Relaxed structures from a DFT study of these cases:
- an O vacancy with added Se near the interface of amorphous SiO2 on amorphous InGaZnO4 (model 2)
- an O vacancy near the interface of amorphous SiO2 on amorphous InGaZnO4 (model 2)

They can include metastable forms and reference structures, such as a clean host or a free molecule. Learned potentials proposed many of the starting structures, and made any amorphous part.

A periodic cell (Ga20In20O149SeSi35Zn20), relaxed in r2SCAN:
245
Lattice="11 0 0 0 11 0 0 0 26.7144" pbc="T T T"
In 10.977 9.022 0.037
In 8.413 5.8 0.1
Zn 9.007 1.147 0.222
O 6.972 1.463 0.154
O 3.51 9.025 0.15
Zn 10.719 3.498 0.609
O 7.22 3.97 0.554
O 6.71 6.914 0.741
O 6.783 9.488 0.887
Zn 5.883 0.176 0.961
O 9.729 10.527 0.969
Ga 2.531 10.497 1.093
Zn 2.652 7.54 1.233
O 9.714 7.782 1.258
Zn 2.342 2.525 1.726
O 3.957 6.219 1.674
O 4.217 0.037 1.771
O 9.53 2.39 1.775
O 1.421 9.159 1.802
O 1.015 4.057 2.009
O 1.611 0.823 2.146
O 9.087 5.317 2.086
In 8.479 9.215 2.241
Zn 10.713 6.553 2.326
Zn 10.554 0.709 2.43
In 7.895 3.432 2.573
In 5.719 6.646 2.578
O 1.491 6.821 2.933
O 3.516 3.299 2.973
In 2.839 5.225 3.171
O 6.604 1.989 3.339
O 7.47 7.633 3.439
Ga 4.566 10.251 3.438
O 8.942 10.8 3.515
O 6.757 5.064 3.638
Ga 1.63 8.584 3.62
O 3.539 8.742 3.676
O 6.367 10.176 3.732
In 0.066 3.592 3.794
Ga 8.497 5.981 3.817
Zn 4.826 2.383 4.003
Zn 1.918 0.816 4.239
O 0.159 1.62 4.236
Ga 7.365 0.651 4.394
O 9.145 4.061 4.375
O 4.447 6.249 4.398
O 10.073 6.749 4.386
O 3.861 0.615 4.46
O 0.917 10.005 4.606
Zn 10.084 0.074 5.136
O 1.558 4.632 5.054
Zn 6.891 8.675 5.097
Ga 5.738 5.147 5.323
Ga 3.733 7.713 5.426
O 1.81 7.784 5.521
O 8.622 1.321 5.621
O 4.587 3.634 5.581
O 5.03 9.017 5.941
Ga 2.781 3.598 6.105
In 0.272 6.347 6.054
O 6.668 6.745 6.12
O 8.329 9.558 6.065
O 6.167 0.969 6.207
O 2.387 1.777 6.258
In 9.008 3.225 6.364
O 7.045 4.236 6.405
Ga 1.1 9.476 6.449
In 4.291 0.093 6.487
O 10.986 10.956 6.922
O 9.567 5.304 7.026
O 3.995 6.663 6.999
Zn 6.134 2.692 7.237
O 2.694 9.894 7.249
Zn 7.835 0.385 7.263
O 10.9 2.99 7.281
Ga 7.762 5.805 7.305
Ga 0.907 1.466 7.386
O 10.892 8.319 7.441
Zn 5.567 7.752 7.468
Ga 9.077 8.863 7.553
O 2.829 4.097 7.863
O 8.037 2.264 8.107
O 1.096 6.095 8.105
Ga 2.991 5.931 8.327
O 8.3 7.397 8.346
Zn 10.968 4.516 8.441
O 4.43 0.641 8.562
O 8.364 10.135 8.749
Zn 3.341 2.516 8.88
O 5.437 3.081 8.99
O 5.428 8.753 9.022
O 1.667 1.442 9.069
O 7.17 5.318 9.054
In 3.549 9.729 9.147
Ga 0.689 7.799 9.206
O 2.595 7.741 9.518
Ga 8.608 2.692 9.784
O 4.185 5.747 9.782
Ga 8.706 6.203 9.804
O 9.513 4.386 9.941
Ga 5.677 4.652 9.925
Zn 9.838 10.605 9.956
O 9.992 1.53 10.117
O 0.453 9.52 10.058
O 10.469 6.872 10.264
In 7.01 8.958 10.312
In 5.318 1.369 10.383
Ga 0.708 2.059 10.496
O 1.19 3.866 10.687
O 3.755 2.669 10.856
O 3.473 10.628 11.011
O 7.385 2.177 11.116
Ga 3.77 7.099 11.081
O 7.96 7.165 11.201
Zn 10.843 5.102 11.297
O 6.085 10.657 11.299
O 8.714 9.809 11.459
Ga 2.8 3.939 11.677
O 6.004 4.765 11.748
In 1.556 10.202 11.72
O 5.37 7.891 11.794
O 0.937 1.2 12.085
O 3.135 5.711 12.248
O 2.773 8.32 12.228
In 9.617 8.139 12.354
In 7.632 0.427 12.453
Zn 6.936 3.389 12.739
In 4.417 9.686 12.687
In 6.741 6.434 12.812
Zn 1.721 7.101 13.217
O 0.299 9.235 13.243
O 2.57 3.477 13.439
Se 10.694 6.037 13.388
O 6.247 1.792 13.553
O 7.978 4.681 13.778
O 2.442 10.565 13.78
In 0.903 2.155 13.931
O 10.058 3.03 13.853
O 8.047 7.788 13.864
O 8.83 0.329 14.007
O 5.571 10.425 14.172
In 3.571 5.066 14.295
O 5.321 6.333 14.435
Si 1.149 9.926 14.481
Si 5.617 0.914 14.789
Si 9.037 3.867 14.764
O 0.162 0.074 15.103
O 2.35 6.514 15.144
O 4.178 1.536 15.221
Si 9.535 10.839 15.322
Si 8.182 8.055 15.465
O 8.015 2.932 15.625
O 1.682 2.491 15.748
O 4.093 8.326 15.73
O 1.474 8.895 15.676
O 9.192 9.294 15.667
Si 5.344 7.298 15.78
O 9.858 4.653 15.967
O 6.644 8.206 15.972
O 6.524 0.918 16.146
Si 3.202 2.407 16.147
Si 2.589 7.813 16.092
O 3.945 3.97 16.168
O 8.747 6.884 16.392
O 9.142 0.715 16.614
Si 7.859 1.694 16.636
O 5.123 6.219 16.975
Si 9.384 5.63 17.162
Si 4.674 4.749 17.456
O 3.197 1.944 17.684
O 2.525 7.577 17.671
O 5.909 3.885 17.945
O 8.301 4.892 18.106
O 7.817 2.23 18.161
O 10.528 6.18 18.174
O 0.758 0.781 18.411
Si 7.364 3.699 18.636
O 3.614 4.859 18.645
Si 2.027 1.777 18.784
Si 2.556 7.936 19.244
O 1.393 3.191 19.25
O 9.875 9.774 19.262
O 2.979 9.467 19.52
Si 10.851 0.063 19.566
Si 10.833 6.546 19.73
O 1.108 7.532 19.811
O 2.888 1.102 19.983
O 3.631 7.049 20.043
O 7.318 3.747 20.242
Si 3.782 5.455 20.153
O 9.906 1.144 20.344
O 0.11 5.141 20.515
O 9.664 7.428 20.451
Si 9.276 8.995 20.604
Si 2.544 10.637 20.561
Si 1.248 3.986 20.655
O 5.246 5.232 20.723
O 0.946 10.545 20.657
O 2.642 4.733 21.033
O 7.68 9.068 20.953
Si 6.436 4.414 21.419
Si 9.376 0.6 21.787
O 0.98 2.855 21.781
O 9.801 9.987 21.837
O 7.754 0.555 21.892
O 3.171 10.541 22.017
Si 7.221 10.028 22.212
O 5.76 3.235 22.283
O 7.289 5.437 22.299
O 5.628 9.898 22.31
O 10.027 1.518 22.941
Si 4.387 10.61 23.05
Si 0.454 2.258 23.179
O 9.596 4.984 23.409
O 8.772 7.398 23.355
O 4.873 1.082 23.491
Si 8.233 5.87 23.535
Si 5.26 2.628 23.666
O 7.821 9.737 23.7
O 1.374 1.21 24.029
O 3.899 3.354 24.22
O 0.462 3.475 24.226
O 0.921 6 24.282
Si 8.85 8.665 24.363
O 3.859 9.873 24.374
Si 10.76 4.886 24.499
O 6.43 2.867 24.774
O 3.207 7.311 24.82
O 10.297 9.156 24.81
O 7.551 5.641 24.951
Si 2.029 6.359 25.405
O 5.569 8.302 25.445
Si 3.986 8.628 25.378
Si 1.19 1.25 25.654
Si 3.429 3.515 25.753
O 8.149 8.196 25.78
O 2.706 4.944 25.953
O 10.227 4.897 26.052
O 10.77 1.817 26.187
O 2.359 2.34 26.276
O 1.518 10.787 26.253
Si 6.349 2.929 26.395
Si 6.728 8.252 26.537
O 1.277 7.145 26.6
O 4.736 3.18 26.699

A periodic cell (Ga20In20O149SeSi35Zn20, charge +1, net moment 1 μB), relaxed in r2SCAN:
245
Lattice="11 0 0 0 11 0 0 0 26.7144" pbc="T T T"
O 4.795 3.174 0.012
In 0.035 9.043 0.031
In 8.457 5.798 0.07
O 3.569 9.053 0.149
Zn 9.067 1.183 0.242
O 7.043 1.473 0.207
Zn 10.796 3.521 0.594
O 7.278 3.986 0.565
O 6.752 6.91 0.725
O 6.864 9.491 0.878
Zn 5.94 0.162 0.962
O 9.795 10.561 0.975
Ga 2.583 10.523 1.092
Zn 2.708 7.578 1.241
O 9.777 7.823 1.267
Zn 2.405 2.553 1.732
O 4.01 6.253 1.687
O 4.268 0.069 1.769
O 9.61 2.448 1.806
O 1.476 9.187 1.806
O 1.083 4.097 1.993
O 9.137 5.36 2.097
O 1.666 0.853 2.15
In 8.548 9.254 2.241
Zn 10.769 6.585 2.317
Zn 10.621 0.739 2.428
In 7.958 3.488 2.589
In 5.78 6.675 2.577
O 1.533 6.855 2.946
O 3.527 3.32 3.038
In 2.88 5.263 3.164
O 6.658 2.054 3.337
O 7.522 7.68 3.433
Ga 4.608 10.293 3.44
O 8.986 10.856 3.512
Ga 1.669 8.621 3.629
In 0.089 3.625 3.749
O 6.822 5.115 3.669
O 3.582 8.782 3.681
O 6.412 10.235 3.73
Ga 8.558 6.04 3.834
Zn 4.889 2.42 4.013
Zn 1.964 0.862 4.241
O 0.203 1.668 4.243
Ga 7.426 0.716 4.372
O 9.213 4.141 4.432
O 4.504 6.287 4.413
O 10.12 6.811 4.43
O 3.908 0.654 4.47
O 0.953 10.048 4.608
O 1.586 4.673 5.046
Zn 10.115 0.142 5.13
Zn 6.942 8.728 5.079
Ga 5.806 5.217 5.35
Ga 3.772 7.753 5.419
O 1.855 7.827 5.533
O 8.668 1.433 5.608
O 4.668 3.671 5.601
O 5.071 9.063 5.931
Ga 2.833 3.628 6.032
O 8.377 9.62 6.047
In 0.326 6.354 6.074
O 6.193 1.03 6.203
O 2.365 1.839 6.209
O 6.74 6.848 6.15
In 9.069 3.338 6.434
Ga 1.131 9.535 6.444
In 4.351 0.098 6.478
O 7.088 4.346 6.481
O 0.006 0.028 6.917
O 4.077 6.704 7.007
Zn 7.87 0.463 7.203
Zn 6.135 2.767 7.223
O 9.592 5.417 7.191
O 2.732 9.934 7.246
Ga 0.883 1.586 7.334
Ga 7.788 5.928 7.384
O 10.899 3.132 7.507
Zn 5.597 7.849 7.474
O 10.929 8.382 7.459
Ga 9.122 8.919 7.53
O 2.905 4.082 7.807
O 8.017 2.315 8.08
O 1.227 6.175 8.066
Ga 3.061 5.882 8.249
O 8.28 7.567 8.476
O 4.452 0.707 8.566
O 8.418 10.25 8.691
Zn 3.367 2.501 8.795
Zn 10.964 4.731 8.761
O 1.706 1.386 8.987
O 5.502 3.117 9.039
O 5.407 8.856 9.028
O 7.111 5.507 9.122
Ga 0.706 7.813 9.202
In 3.519 9.839 9.168
O 2.592 7.901 9.634
Ga 8.519 2.674 9.767
O 4.075 5.73 9.824
Ga 5.639 4.716 9.918
Zn 9.92 10.674 9.879
Ga 8.671 6.249 9.964
O 10.53 6.583 9.992
O 9.968 1.585 10.085
In 7.137 9.078 10.096
O 0.403 9.472 10.142
O 9.219 4.333 10.292
In 5.236 1.417 10.437
Ga 0.733 2.035 10.355
O 0.972 3.865 10.705
O 3.642 2.768 10.785
O 7.333 2.15 11.136
Ga 3.636 7.173 11.072
O 3.436 10.755 11.056
O 7.935 7.373 11.275
O 6.085 10.652 11.288
O 8.718 10.019 11.375
Ga 2.678 4.097 11.536
O 5.957 4.8 11.761
O 5.25 7.858 11.778
In 1.517 10.204 11.793
Zn 10.31 4.08 11.902
O 0.851 1.179 11.954
O 2.971 5.843 12.233
O 2.746 8.519 12.386
In 7.62 0.48 12.46
Se 10.642 6.355 12.538
In 4.536 9.707 12.549
Zn 6.896 3.413 12.69
In 6.59 6.51 12.742
In 9.277 8.582 12.735
O 2.547 3.569 13.302
Zn 1.624 7.278 13.274
O 0.228 9.231 13.393
O 6.213 1.783 13.489
O 10.268 3.097 13.611
In 1.184 2.034 13.82
O 8.064 4.462 13.797
O 1.983 0.011 14.006
O 8.001 7.454 14.023
O 8.492 10.429 14.021
O 5.282 10.512 14.235
In 3.426 5.136 14.276
O 5.222 6.324 14.451
Si 5.398 1.037 14.708
Si 9.187 3.719 14.71
Si 0.88 10.063 14.666
O 3.973 1.756 14.997
O 2.146 6.608 15.082
O 10.71 10.956 15.344
Si 9.195 10.384 15.483
O 8.498 2.503 15.558
Si 8.05 7.711 15.637
O 1.584 2.745 15.679
O 3.977 8.345 15.681
O 9.959 4.661 15.816
Si 5.211 7.313 15.785
O 1.425 9.032 15.765
O 9.217 8.804 15.867
O 6.542 8.178 15.993
O 6.218 1.256 16.084
Si 3.093 2.542 16.101
Si 2.476 7.869 16.085
O 3.897 4.053 16.191
Si 7.707 1.551 16.613
O 8.349 6.468 16.587
O 8.483 0.146 16.68
O 4.931 6.308 17.017
Si 9.461 5.441 17.164
Si 4.767 4.765 17.433
O 3.122 1.883 17.553
O 6.211 4.106 17.585
O 2.431 7.541 17.639
O 7.676 2.091 18.125
O 10.558 6.228 18.064
O 8.734 4.458 18.202
O 0.731 0.754 18.382
Si 7.42 3.617 18.569
Si 2.02 1.731 18.728
O 3.933 4.604 18.78
O 1.426 3.158 19.2
Si 2.549 7.88 19.217
O 9.9 9.744 19.252
O 2.996 9.398 19.517
Si 10.865 0.033 19.569
Si 10.829 6.517 19.665
O 1.119 7.473 19.826
O 2.932 1.046 19.875
O 3.663 6.955 19.895
O 7.102 3.763 20.121
Si 3.831 5.394 20.206
O 9.922 1.113 20.346
O 0.069 5.082 20.402
O 9.655 7.39 20.381
Si 2.586 10.608 20.524
Si 1.226 3.955 20.602
Si 9.291 8.961 20.589
O 0.987 10.536 20.638
O 2.592 4.738 20.989
O 5.185 5.303 21.027
O 7.702 9.041 20.952
Si 6.437 4.399 21.452
O 0.973 2.832 21.741
Si 9.412 0.562 21.797
O 9.84 9.947 21.819
O 7.791 0.523 21.903
O 3.229 10.576 21.973
O 7.442 5.355 22.234
Si 7.251 9.998 22.219
O 5.865 3.167 22.312
O 5.66 9.874 22.318
O 10.072 1.482 22.945
Si 4.418 10.598 23.043
Si 0.493 2.244 23.166
O 8.829 7.38 23.326
O 9.708 4.99 23.381
O 4.918 1.052 23.528
Si 8.323 5.838 23.499
Si 5.331 2.592 23.697
O 7.864 9.704 23.7
O 1.421 1.204 24.021
O 3.979 3.349 24.235
O 0.533 3.465 24.21
O 1.015 5.992 24.293
O 3.853 9.841 24.339
Si 8.904 8.636 24.351
Si 10.847 4.885 24.491
O 6.494 2.83 24.809
O 10.345 9.139 24.804
O 7.623 5.595 24.905
O 3.295 7.288 24.858
Si 2.103 6.351 25.432
O 5.633 8.356 25.44
Si 4.04 8.635 25.38
Si 1.241 1.259 25.648
Si 3.496 3.508 25.765
O 8.208 8.146 25.767
O 2.769 4.931 25.982
O 10.287 4.906 26.037
O 10.826 1.837 26.191
O 2.421 2.333 26.276
O 1.559 10.795 26.255
Si 6.408 2.925 26.426
Si 6.79 8.255 26.53
O 1.338 7.148 26.613

A periodic cell (Ga20In20O149SeSi35Zn20, charge +2), relaxed in r2SCAN:
245
Lattice="11 0 0 0 11 0 0 0 26.7144" pbc="T T T"
In 8.384 5.767 0.056
In 0.001 9.047 0.059
Zn 9.013 1.183 0.211
O 6.983 1.468 0.165
O 3.533 9.029 0.177
Zn 10.735 3.526 0.589
O 7.224 3.964 0.554
O 6.719 6.905 0.751
Zn 5.877 0.157 0.9
O 6.792 9.481 0.896
O 9.736 10.577 1.023
Ga 2.559 10.51 1.099
Zn 2.659 7.552 1.235
O 9.748 7.861 1.317
Zn 2.352 2.54 1.689
O 3.951 6.218 1.675
O 4.239 0.057 1.778
O 9.557 2.417 1.789
O 1.441 9.184 1.816
O 1.033 4.073 1.998
O 9.097 5.348 2.062
O 1.633 0.838 2.181
Zn 10.722 6.566 2.311
In 8.457 9.222 2.269
Zn 10.56 0.731 2.448
In 7.898 3.441 2.561
In 5.719 6.643 2.571
O 1.498 6.841 2.925
O 3.474 3.278 3.012
In 2.829 5.226 3.159
O 6.618 2.013 3.372
Ga 4.596 10.248 3.43
O 7.466 7.636 3.45
O 8.985 10.828 3.525
O 6.767 5.068 3.626
Ga 1.639 8.6 3.625
O 3.552 8.75 3.688
O 6.402 10.175 3.742
In 0.065 3.592 3.763
Ga 8.507 5.992 3.796
Zn 4.825 2.38 3.991
O 0.145 1.608 4.218
Zn 1.939 0.849 4.274
Ga 7.347 0.67 4.423
O 9.15 4.057 4.357
O 4.449 6.237 4.398
O 10.08 6.752 4.38
O 3.889 0.601 4.473
O 0.914 10.015 4.622
O 1.55 4.642 5.042
Zn 6.913 8.659 5.117
Zn 10.083 0.012 5.157
Ga 5.752 5.143 5.308
Ga 3.743 7.704 5.42
O 1.817 7.789 5.521
O 8.654 1.284 5.64
O 4.604 3.621 5.595
O 5.053 9.002 5.948
In 0.278 6.347 6.045
O 8.385 9.548 6.049
Ga 2.782 3.605 6.075
O 6.67 6.744 6.127
O 6.207 0.96 6.194
O 2.346 1.788 6.194
In 9.012 3.224 6.34
O 7.067 4.237 6.384
In 4.341 0.049 6.483
Ga 1.124 9.463 6.458
O 10.988 10.947 6.916
O 9.584 5.291 7.002
O 3.978 6.659 7.002
Zn 6.118 2.711 7.195
Zn 7.846 0.389 7.296
O 10.881 2.965 7.28
Ga 7.786 5.807 7.288
O 2.709 9.911 7.251
Ga 0.91 1.462 7.371
Zn 5.559 7.721 7.48
O 10.919 8.325 7.463
Ga 9.107 8.868 7.562
O 2.798 4.086 7.842
O 8.012 2.27 8.098
O 1.079 6.094 8.138
Ga 2.972 5.919 8.321
O 8.362 7.379 8.335
Zn 10.973 4.499 8.406
O 4.464 0.644 8.545
O 8.355 10.125 8.755
Zn 3.352 2.517 8.859
O 5.421 3.11 8.946
O 1.695 1.42 9.04
O 7.157 5.343 9.032
O 5.429 8.746 9.016
Ga 0.685 7.803 9.231
In 3.562 9.739 9.151
O 2.584 7.764 9.53
Ga 8.611 2.688 9.775
O 4.147 5.738 9.785
Ga 8.696 6.201 9.805
O 9.505 4.396 9.914
Ga 5.668 4.676 9.895
Zn 9.789 10.627 10.005
O 10.012 1.543 10.076
O 0.383 9.506 10.092
In 5.368 1.4 10.348
O 10.473 6.887 10.346
In 6.983 8.977 10.323
Ga 0.737 2.025 10.477
O 1.222 3.83 10.668
O 3.772 2.655 10.826
O 3.443 10.603 11.017
O 7.383 2.173 11.102
Ga 3.748 7.099 11.084
Zn 10.865 5.051 11.231
O 7.947 7.176 11.188
O 6.052 10.672 11.287
O 8.662 9.828 11.501
Ga 2.834 3.934 11.658
O 5.998 4.775 11.711
In 1.538 10.156 11.713
O 5.351 7.907 11.796
O 0.922 1.164 12.074
O 2.752 8.292 12.242
O 3.137 5.698 12.264
In 9.588 8.142 12.322
In 7.538 0.404 12.535
Zn 6.95 3.411 12.697
In 4.396 9.698 12.707
In 6.71 6.439 12.794
O 0.29 9.135 13.248
Se 10.734 5.963 13.328
Zn 1.798 7.053 13.299
O 2.61 3.432 13.41
O 6.202 1.878 13.562
O 7.994 4.73 13.711
O 10.2 3.273 13.836
O 8.081 7.728 13.841
O 2.439 10.499 13.767
O 8.963 0.612 13.9
In 0.945 2.13 13.906
O 5.665 10.488 14.112
In 3.584 5.002 14.322
O 5.305 6.296 14.413
Si 1.143 9.868 14.477
Si 9.054 3.988 14.741
Si 5.624 0.968 14.799
O 0.188 0.068 15.039
O 2.349 6.466 15.174
Si 9.545 10.96 15.225
O 4.156 1.477 15.259
Si 8.167 8.116 15.424
O 9.07 9.443 15.467
O 8.093 2.984 15.563
O 1.68 2.489 15.729
O 4.074 8.303 15.688
O 1.449 8.845 15.675
Si 5.325 7.27 15.754
O 9.818 4.846 15.917
O 6.619 8.191 15.898
O 6.573 1 16.122
Si 2.585 7.785 16.114
Si 3.187 2.375 16.178
O 3.944 3.931 16.184
O 8.839 7.104 16.457
O 9.192 0.79 16.552
Si 7.915 1.774 16.61
O 5.111 6.197 16.95
Si 9.364 5.768 17.178
Si 4.663 4.736 17.471
O 3.16 1.92 17.708
O 2.546 7.587 17.69
O 5.897 3.868 17.956
O 8.215 5.014 18.021
O 7.903 2.334 18.117
O 10.518 6.19 18.222
O 0.734 0.779 18.446
Si 7.376 3.772 18.616
O 3.599 4.871 18.647
Si 2.001 1.772 18.826
O 1.382 3.198 19.269
Si 2.562 7.948 19.271
O 9.853 9.775 19.302
O 2.982 9.478 19.544
Si 10.834 0.059 19.606
Si 10.838 6.561 19.778
O 1.108 7.55 19.825
O 2.867 1.106 20.025
O 3.63 7.051 20.063
O 7.369 3.811 20.22
Si 3.783 5.457 20.162
O 9.894 1.143 20.385
O 9.668 7.432 20.502
O 0.123 5.156 20.552
Si 9.267 8.997 20.65
Si 2.531 10.635 20.595
Si 1.253 3.993 20.676
O 5.26 5.232 20.695
O 0.934 10.531 20.687
O 2.657 4.725 21.048
O 7.672 9.064 20.998
Si 6.468 4.454 21.401
Si 9.367 0.604 21.83
O 0.978 2.86 21.799
O 7.745 0.556 21.943
O 9.79 9.99 21.885
O 3.15 10.527 22.055
Si 7.207 10.029 22.248
O 5.817 3.275 22.286
O 7.311 5.505 22.262
O 5.615 9.9 22.341
O 10.024 1.526 22.98
Si 4.38 10.632 23.066
Si 0.453 2.267 23.193
O 9.596 4.982 23.405
O 8.833 7.411 23.39
O 4.864 1.118 23.459
Si 8.247 5.892 23.514
Si 5.278 2.654 23.647
O 7.794 9.725 23.744
O 1.381 1.22 24.043
O 3.922 3.387 24.215
O 0.471 3.485 24.246
O 0.918 6.022 24.287
Si 8.855 8.682 24.391
O 3.885 9.928 24.428
Si 10.764 4.899 24.49
O 6.438 2.86 24.777
O 3.2 7.348 24.829
O 7.526 5.645 24.914
O 10.28 9.232 24.86
Si 2.029 6.381 25.404
Si 3.998 8.649 25.388
O 5.578 8.301 25.459
Si 1.2 1.265 25.66
Si 3.441 3.541 25.741
O 8.173 8.17 25.808
O 10.223 4.918 26.047
O 2.711 4.966 25.954
O 10.781 1.827 26.209
O 2.369 2.361 26.283
O 1.526 10.808 26.284
Si 6.346 2.926 26.389
Si 6.74 8.241 26.543
O 1.277 7.163 26.611
O 4.739 3.192 26.704

A periodic cell (Ga20In20O149SeSi35Zn20, charge +2), relaxed in r2SCAN:
245
Lattice="11 0 0 0 11 0 0 0 26.7144" pbc="T T T"
O 4.765 3.105 0.039
O 1.335 6.983 0.022
In 8.425 5.846 0.093
O 3.519 9.097 0.073
Zn 9.007 1.149 0.223
O 7.029 1.478 0.227
Zn 10.703 3.449 0.554
O 7.232 4.015 0.609
O 6.685 6.94 0.686
O 6.832 9.505 0.875
Zn 5.912 0.172 0.961
O 9.77 10.548 0.964
Ga 2.544 10.543 1.059
Zn 2.784 7.65 1.227
O 9.807 7.764 1.164
Zn 0.057 6.324 1.648
O 4.23 0.045 1.743
Zn 2.335 2.604 1.678
O 3.999 6.284 1.718
O 9.563 2.413 1.794
O 1.478 9.162 1.764
O 0.995 4.173 1.908
O 1.62 0.877 2.091
O 9.192 5.374 2.057
In 8.57 9.203 2.185
Zn 10.572 0.74 2.416
In 7.964 3.517 2.601
In 5.798 6.687 2.564
O 1.4 6.795 2.982
O 3.398 3.336 3.061
In 2.874 5.325 3.208
O 6.633 2.073 3.315
O 7.532 7.701 3.375
Ga 4.568 10.238 3.398
O 8.954 10.813 3.484
O 6.864 5.155 3.632
Ga 1.591 8.556 3.587
In 0.146 3.631 3.732
O 3.523 8.742 3.673
O 6.366 10.216 3.715
Ga 8.689 6.125 3.75
Zn 4.839 2.422 3.924
Zn 1.958 0.827 4.152
O 0.221 1.668 4.225
Ga 7.382 0.7 4.33
O 3.886 0.64 4.393
O 9.276 4.195 4.371
O 4.491 6.286 4.446
O 0.94 10.014 4.558
O 9.92 7.039 4.713
Zn 6.95 8.718 5.044
Zn 10.106 0.117 5.068
O 1.584 4.692 5.059
Ga 5.842 5.201 5.28
Ga 3.749 7.747 5.447
O 8.664 1.417 5.528
O 4.685 3.668 5.552
O 1.836 7.799 5.552
O 5.057 9.044 5.916
Ga 2.857 3.642 6.009
O 6.211 1.013 6.137
In 0.286 6.376 6.065
O 6.71 6.842 6.129
O 8.308 9.655 6.084
O 2.457 1.832 6.198
In 9.057 3.306 6.316
In 4.35 0.099 6.385
O 7.118 4.327 6.402
Ga 1.138 9.501 6.399
O 0 10.982 6.847
Zn 6.154 2.75 7.105
O 9.591 5.354 7.149
O 4.004 6.757 7.119
Zn 7.898 0.465 7.165
Ga 0.934 1.506 7.233
O 2.727 9.945 7.196
O 10.927 3.032 7.26
Ga 7.804 5.906 7.289
Zn 5.614 7.828 7.46
O 10.96 8.401 7.512
Ga 9.176 8.952 7.488
O 2.884 4.123 7.785
O 8.087 2.311 8.043
O 1.095 6.17 8.196
Ga 2.955 5.914 8.321
O 4.476 0.68 8.445
Zn 0.016 4.535 8.435
O 8.372 7.551 8.418
Zn 3.383 2.462 8.685
O 8.516 10.265 8.707
O 1.684 1.428 8.92
O 5.572 3.124 8.909
O 7.005 5.606 9.026
O 5.494 8.869 9
In 3.573 9.784 9.074
Ga 0.675 7.879 9.267
O 2.602 7.844 9.581
Ga 8.588 2.747 9.724
Ga 5.617 4.702 9.811
Ga 8.643 6.287 9.836
O 9.381 4.497 9.948
Zn 9.994 10.714 9.909
O 3.876 5.528 10.033
In 7.245 9.103 10.044
O 9.999 1.647 10.15
O 0.569 9.623 10.104
In 5.329 1.329 10.255
Ga 0.758 2.176 10.282
O 1.178 4.016 10.363
O 10.453 6.997 10.443
O 3.793 2.709 10.635
O 3.592 10.777 10.928
O 7.376 2.168 11.065
Ga 2.888 4.204 11.214
Zn 10.842 5.126 11.189
Ga 3.416 7.241 11.174
O 7.865 7.294 11.221
O 6.252 10.638 11.228
O 8.889 9.87 11.438
O 6.046 4.835 11.671
O 5.122 7.805 11.704
In 1.639 10.425 11.73
O 1.128 1.419 11.858
O 2.431 6.052 12.246
In 7.818 0.484 12.381
In 9.496 8.11 12.431
O 2.738 8.697 12.357
In 4.645 9.73 12.43
Zn 6.309 3.227 12.46
In 6.469 6.597 12.709
O 2.961 3.597 12.941
O 6.176 1.688 13.407
Se 10.507 5.636 13.418
Zn 1.617 7.549 13.423
O 0.213 8.964 13.469
In 1.609 2.173 13.756
O 1.785 0.03 13.877
O 7.988 7.445 13.946
O 9.084 4.638 13.979
O 5.26 10.398 14.205
O 8.282 10.749 14.173
O 10.681 2.545 14.297
In 3.114 5.156 14.259
O 5.063 6.207 14.311
Si 0.789 10.026 14.65
Si 5.411 0.922 14.651
O 3.936 1.605 14.911
Si 9.7 3.502 15.086
O 2.075 6.747 15.153
O 2.338 3.583 15.42
O 10.616 10.799 15.376
Si 9.043 10.478 15.548
O 8.331 2.785 15.6
Si 8.102 7.566 15.596
Si 5.117 7.05 15.745
O 4.074 8.276 15.745
O 1.598 9.194 15.75
O 8.89 8.912 15.947
O 6.237 1.179 16.004
Si 3.416 2.594 16.106
O 6.569 7.581 16.103
Si 2.532 7.969 16.172
O 10.419 4.346 16.283
O 8.836 6.354 16.347
Si 7.636 1.703 16.616
O 4.714 3.42 16.582
O 8.568 0.402 16.78
O 4.495 5.99 16.792
O 2.612 1.763 17.191
Si 9.743 5.412 17.313
Si 4.912 4.655 17.601
O 2.4 7.74 17.735
O 6.438 4.806 18.027
O 7.417 2.37 18.058
O 10.727 6.324 18.21
O 0.518 0.74 18.349
O 8.929 4.543 18.394
Si 1.825 1.698 18.59
Si 7.537 3.834 18.727
O 3.942 4.413 18.842
O 1.346 3.133 19.172
Si 2.614 7.875 19.335
O 9.859 9.688 19.317
Si 10.783 0.007 19.596
O 2.888 1.004 19.593
Si 10.919 6.537 19.828
O 3.726 6.827 19.817
O 3.115 9.345 19.754
O 1.225 7.462 20.032
Si 3.842 5.277 20.222
O 7.298 3.725 20.298
O 9.845 1.091 20.369
O 0.087 5.064 20.503
O 9.718 7.377 20.529
Si 2.595 10.691 20.494
Si 1.214 3.897 20.605
O 0.993 10.577 20.603
Si 9.282 8.932 20.674
O 2.588 4.658 21.006
O 5.191 5.177 21.045
O 7.686 8.995 20.999
Si 6.463 4.341 21.535
O 0.954 2.754 21.722
Si 9.343 0.561 21.825
O 7.723 0.504 21.901
O 9.819 9.96 21.874
O 3.255 10.942 21.927
Si 7.181 9.983 22.215
O 7.355 5.38 22.342
O 5.584 9.865 22.263
O 5.894 3.074 22.354
O 9.995 1.502 22.962
Si 4.386 10.634 23.019
Si 0.441 2.223 23.152
O 8.805 7.401 23.347
O 9.67 5.009 23.411
Si 8.293 5.868 23.547
O 5.013 0.964 23.701
O 7.786 9.713 23.704
Si 5.367 2.534 23.751
O 1.363 1.176 24.004
O 3.981 3.266 24.24
O 0.498 3.455 24.19
O 3.716 9.744 24.182
O 0.999 5.973 24.343
Si 8.857 8.673 24.346
Si 10.819 4.872 24.501
O 10.303 9.185 24.782
O 6.51 2.878 24.854
O 3.258 7.239 24.927
O 7.604 5.636 24.958
Si 3.986 8.638 25.313
O 5.589 8.423 25.398
Si 2.1 6.263 25.485
Si 1.183 1.229 25.621
Si 3.488 3.427 25.76
O 8.166 8.201 25.765
O 2.777 4.851 25.993
O 10.271 4.902 26.057
O 10.765 1.798 26.159
O 1.497 10.765 26.229
O 2.379 2.28 26.262
Si 6.394 2.934 26.467
Si 6.737 8.293 26.5
In 0.002 9.085 26.707
